Relaxed structures from a DFT study of a proton bound to O at the 180° domain wall on (100) in tetragonal BaTiO3

They can include metastable forms and reference structures, such as a clean host or a free molecule. Learned potentials proposed many of the starting structures, and made any amorphous part.

The defect with the wall at one place (Ba36HO108Ti36, charge +1), relaxed in r2SCAN+rVV10:
181
Lattice="8.3186 0 0 0 7.8106 0 -0.0004 0 35.1627" pbc="T T T"
Ba 4.144 0.019 0.002
Ba 8.303 0.019 0.003
O 2.064 1.97 0.003
O 6.223 1.971 0.002
Ba 4.144 3.924 0.003
Ba 8.302 3.924 0.003
O 2.064 5.876 0.003
O 6.223 5.876 0.002
O 2.113 0.018 1.957
O 6.272 0.019 1.955
O 0.103 1.971 1.96
Ti 1.931 1.972 1.952
O 4.26 1.972 1.96
Ti 6.089 1.972 1.955
O 2.113 3.924 1.957
O 6.272 3.924 1.956
O 0.103 5.877 1.96
Ti 1.931 5.878 1.952
O 4.26 5.877 1.96
Ti 6.089 5.877 1.955
Ba 4.085 0.019 3.906
Ba 8.243 0.019 3.906
O 2.109 1.972 3.916
O 6.268 1.971 3.914
Ba 4.085 3.924 3.906
Ba 8.243 3.924 3.906
O 2.109 5.876 3.916
O 6.268 5.877 3.914
Ti 1.925 1.971 5.848
Ti 1.925 5.877 5.848
O 2.106 0.019 5.87
O 6.264 0.019 5.867
O 0.102 1.972 5.863
O 4.259 1.972 5.864
Ti 6.083 1.972 5.853
O 2.106 3.924 5.871
O 6.264 3.924 5.866
O 0.102 5.877 5.863
O 4.259 5.877 5.864
Ti 6.083 5.877 5.853
Ba 4.085 0.019 7.808
Ba 8.241 0.019 7.807
O 2.11 1.971 7.827
O 6.269 1.972 7.822
Ba 4.085 3.924 7.808
Ba 8.241 3.924 7.807
O 2.11 5.878 7.827
O 6.269 5.876 7.822
Ti 1.927 1.972 9.743
Ti 1.927 5.877 9.744
O 2.107 0.02 9.785
O 6.265 0.018 9.773
O 0.104 1.972 9.769
O 4.259 1.972 9.769
Ti 6.084 1.973 9.751
O 2.107 3.925 9.781
O 6.265 3.924 9.776
O 0.104 5.877 9.769
O 4.259 5.877 9.77
Ti 6.084 5.878 9.751
Ba 4.087 0.02 11.708
Ba 8.244 0.019 11.708
O 2.111 1.977 11.743
O 6.272 1.969 11.728
Ba 4.087 3.925 11.71
Ba 8.245 3.924 11.707
O 2.111 5.873 11.743
O 6.272 5.878 11.728
Ti 1.934 1.968 13.645
Ti 1.933 5.881 13.646
O 2.114 0.02 13.694
O 6.267 0.018 13.681
O 0.109 1.968 13.678
O 4.259 1.969 13.674
Ti 6.086 1.97 13.651
O 2.11 3.925 13.718
O 6.264 3.923 13.675
O 0.108 5.881 13.677
O 4.259 5.879 13.674
Ti 6.086 5.881 13.651
Ba 4.122 0.019 15.616
Ba 8.231 0.019 15.615
O 6.271 1.971 15.627
Ba 4.118 3.925 15.599
Ba 8.21 3.925 15.583
O 6.272 5.876 15.627
O 2.119 1.946 15.668
O 2.119 5.905 15.669
O 2.13 0.02 17.604
O 6.276 0.019 17.585
O 0.11 1.991 17.576
O 4.263 1.976 17.58
Ti 6.084 1.981 17.573
Ti 1.919 2.072 17.552
O 2.125 3.925 17.604
O 6.273 3.924 17.576
Ti 1.918 5.778 17.554
O 0.11 5.858 17.577
O 4.264 5.872 17.58
Ti 6.084 5.867 17.573
H 2.083 0.031 18.568
O 2.124 1.886 19.491
O 6.269 1.978 19.535
O 6.27 5.869 19.535
O 2.124 5.959 19.492
Ba 4.246 0.018 19.601
Ba 8.146 0.018 19.577
Ba 4.116 3.923 19.555
Ba 8.222 3.923 19.562
O 2.111 3.925 21.42
O 2.127 0.019 21.487
O 6.271 0.019 21.493
O 0.104 1.965 21.478
Ti 1.939 1.958 21.489
O 4.269 1.978 21.492
Ti 6.101 1.984 21.531
O 6.283 3.923 21.497
O 0.104 5.883 21.478
Ti 1.938 5.886 21.489
O 4.269 5.869 21.492
Ti 6.102 5.861 21.531
O 2.066 1.983 23.418
O 6.229 1.972 23.439
O 2.066 5.865 23.419
O 6.23 5.874 23.439
Ba 4.14 0.018 23.461
Ba 8.309 0.018 23.458
Ba 4.13 3.923 23.458
Ba 8.317 3.923 23.455
O 2.012 0.019 25.377
O 6.175 0.017 25.389
Ti 2.194 1.971 25.417
O 4.023 1.97 25.4
Ti 6.359 1.973 25.424
O 8.189 1.972 25.402
O 2.013 3.923 25.387
O 6.173 3.923 25.388
Ti 2.194 5.876 25.416
O 4.023 5.876 25.399
Ti 6.359 5.876 25.424
O 8.189 5.875 25.402
O 2.019 1.968 27.341
O 6.178 1.97 27.346
O 2.019 5.878 27.341
O 6.178 5.875 27.346
Ba 0.044 0.019 27.361
Ba 4.202 0.019 27.359
Ba 0.044 3.924 27.361
Ba 4.201 3.924 27.359
O 2.022 0.018 29.299
O 6.181 0.017 29.3
Ti 2.203 1.972 29.317
O 4.026 1.971 29.304
Ti 6.363 1.973 29.319
O 8.186 1.971 29.305
O 2.022 3.923 29.297
O 6.181 3.922 29.3
Ti 2.203 5.878 29.317
O 4.026 5.876 29.304
Ti 6.363 5.878 29.319
O 8.186 5.876 29.305
Ba 0.043 0.019 31.262
Ba 4.203 0.019 31.262
O 2.019 1.971 31.253
O 6.178 1.97 31.254
Ba 0.043 3.925 31.262
Ba 4.203 3.925 31.262
O 2.019 5.875 31.253
O 6.178 5.876 31.254
O 2.015 0.018 33.211
O 6.175 0.018 33.212
Ti 2.197 1.973 33.213
O 4.026 1.971 33.208
Ti 6.357 1.973 33.215
O 8.186 1.971 33.208
O 2.015 3.923 33.212
O 6.175 3.923 33.212
Ti 2.197 5.878 33.214
O 4.026 5.877 33.208
Ti 6.357 5.878 33.215
O 8.186 5.877 33.208
